Relaxed structures: Fd-3m LiZn(100) on Fm-3m LuS(100)

4 cells of LiZn(100) on 5 of LuS(100), with [01-1] along [01-3]; the film is strained by −1.8% and −1.8% in the plane and +2.8% along its normal. The learned potential PET-MAD placed the film on the substrate, for up to three pairs of terminations. DFT then relaxed up to 6 Å on each side of the interface, with the rest of the substrate held and the rest of the film rigid, and the same atoms of each slab alone.

The interface (32 Li, 25 Lu, 25 S and 32 Zn atoms), relaxed in r2SCAN+rVV10:
114
Lattice="3.7756 7.5511 0 -7.5511 3.7756 0 0 0 38.4" pbc="T T F"
S -1.885 1.886 6.99
S -5.661 5.662 6.99
S -1.885 5.662 6.99
S 1.89 5.662 6.99
S -1.885 9.438 6.99
Lu -3.773 3.772 7.311
Lu 0.002 3.772 7.311
Lu -3.773 7.548 7.311
Lu 0.002 7.548 7.311
Lu -3.773 11.324 7.311
Lu -1.887 1.887 9.813
Lu -5.663 5.663 9.813
Lu -1.887 5.663 9.813
Lu 1.888 5.663 9.813
Lu -1.887 9.439 9.813
S 0 0.001 9.874
S -3.776 3.776 9.874
S 0 3.776 9.874
S -3.776 7.552 9.874
S 0 7.552 9.874
Lu 0 0 12.51
S -1.888 1.888 12.51
Lu -3.776 3.776 12.51
Lu 0 3.776 12.51
S -5.663 5.663 12.51
S -1.888 5.663 12.51
S 1.888 5.663 12.51
Lu -3.776 7.551 12.51
Lu 0 7.551 12.51
S -1.888 9.439 12.51
Lu -1.909 1.898 15.203
S -3.781 3.795 15.209
S -0.006 3.781 15.192
Lu -5.678 5.66 15.213
Lu -1.884 5.68 15.224
Lu 1.891 5.666 15.215
S -3.784 7.545 15.189
S 0.002 7.558 15.191
S 3.758 7.554 15.19
Lu -1.892 9.444 15.189
S -1.925 1.998 17.84
S -1.937 9.471 17.809
Lu -0.012 3.797 17.904
Lu -3.845 3.866 17.928
S -5.763 5.645 17.856
S 1.899 5.595 17.862
S -1.817 5.709 17.886
Lu -3.736 7.472 17.862
Lu 3.649 7.535 17.868
Lu 0.074 7.64 17.866
Li -2.396 2.537 20.214
Li -6.362 5.125 20.213
Li -0.988 6.3 20.294
Li -5.07 8.62 20.254
Zn -1.46 9.189 20.272
Zn -3.742 5.718 20.482
Zn 1.958 7.49 20.505
Zn 0.054 3.767 20.773
Zn -4.503 3.678 21.686
Li -3.503 10.41 21.702
Zn -2.853 7.613 21.79
Li 0.081 8.357 21.979
Zn -0.761 1.791 22.052
Li -1.903 4.635 22.084
Zn 0.938 5.683 22.097
Li -5.535 6.65 22.159
Zn -2.75 2.728 23.476
Zn -6.443 4.654 23.491
Li -3.696 5.625 23.488
Zn -0.948 6.568 23.516
Li 2.046 7.491 23.531
Zn -4.605 8.573 23.457
Li -1.789 9.435 23.453
Li 0.061 3.752 23.584
Li -0.844 1.84 25.038
Li -4.599 3.727 25.039
Zn -1.832 4.67 25.031
Li 1.035 5.641 25.034
Zn -5.563 6.593 25.013
Li -2.769 7.544 25.024
Zn 0.084 8.438 25.012
Zn -3.647 10.359 25.043
Li -2.739 2.796 26.563
Zn 0.092 3.741 26.558
Li -6.514 4.684 26.563
Zn -3.683 5.629 26.558
Li -0.851 6.571 26.563
Zn 1.98 7.517 26.558
Li -4.627 8.459 26.563
Zn -1.795 9.404 26.558
Li -1.796 4.685 28.032
Li -5.572 6.573 28.032
Li 0.092 8.461 28.032
Li -3.684 10.349 28.032
Zn -0.851 1.854 28.102
Zn -4.627 3.742 28.102
Zn 1.036 5.63 28.102
Zn -2.739 7.518 28.102
Li 0.09 3.744 29.576
Li -3.686 5.632 29.576
Li 1.978 7.52 29.576
Li -1.798 9.408 29.576
Zn -2.741 2.799 29.659
Zn -6.517 4.687 29.659
Zn -0.854 6.575 29.659
Zn -4.629 8.463 29.659
Zn -1.801 4.687 31.017
Zn -5.577 6.575 31.017
Zn 0.087 8.463 31.017
Zn -3.689 10.351 31.017
Li -0.857 1.855 31.465
Li -4.633 3.743 31.465
Li 1.031 5.631 31.465
Li -2.745 7.519 31.465

The strained slab of Fd-3m LiZn(100) alone (32 Li and 32 Zn atoms), relaxed in r2SCAN+rVV10:
64
Lattice="3.7756 7.5511 0 -7.5511 3.7756 0 0 0 25.6" pbc="T T F"
Li -2.756 2.814 7.078
Li -6.532 4.702 7.078
Li -0.868 6.589 7.078
Li -4.644 8.477 7.078
Zn 0.075 3.758 7.543
Zn -3.701 5.646 7.543
Zn 1.963 7.534 7.543
Zn -1.813 9.421 7.543
Zn -0.868 1.869 8.938
Zn -4.643 3.757 8.938
Zn 1.02 5.645 8.938
Zn -2.755 7.533 8.938
Li -1.812 4.701 8.998
Li -5.588 6.589 8.998
Li 0.075 8.477 8.998
Li -3.7 10.365 8.998
Zn -2.755 2.813 10.504
Zn -6.531 4.7 10.504
Zn -0.867 6.588 10.504
Zn -4.643 8.476 10.504
Li 0.076 3.757 10.555
Li -3.699 5.645 10.555
Li 1.964 7.533 10.555
Li -1.812 9.421 10.555
Li -0.866 1.868 12.038
Li -4.642 3.756 12.038
Zn -1.811 4.7 12.026
Li 1.022 5.644 12.038
Zn -5.587 6.588 12.026
Li -2.754 7.532 12.038
Zn 0.076 8.476 12.026
Zn -3.699 10.363 12.026
Li -2.754 2.811 13.561
Zn 0.078 3.756 13.555
Li -6.529 4.699 13.561
Zn -3.698 5.644 13.555
Li -0.866 6.586 13.561
Zn 1.965 7.532 13.555
Li -4.641 8.474 13.561
Zn -1.81 9.419 13.555
Li -1.811 4.7 15.03
Li -5.586 6.588 15.03
Li 0.077 8.476 15.03
Li -3.699 10.364 15.03
Zn -0.866 1.869 15.1
Zn -4.642 3.757 15.1
Zn 1.022 5.645 15.1
Zn -2.754 7.533 15.1
Li 0.075 3.759 16.573
Li -3.7 5.647 16.573
Li 1.963 7.535 16.573
Li -1.813 9.422 16.573
Zn -2.756 2.814 16.657
Zn -6.532 4.702 16.657
Zn -0.868 6.59 16.657
Zn -4.644 8.478 16.657
Zn -1.816 4.702 18.015
Zn -5.591 6.59 18.015
Zn 0.072 8.478 18.015
Zn -3.704 10.366 18.015
Li -0.872 1.871 18.463
Li -4.648 3.758 18.463
Li 1.016 5.646 18.463
Li -2.76 7.534 18.463
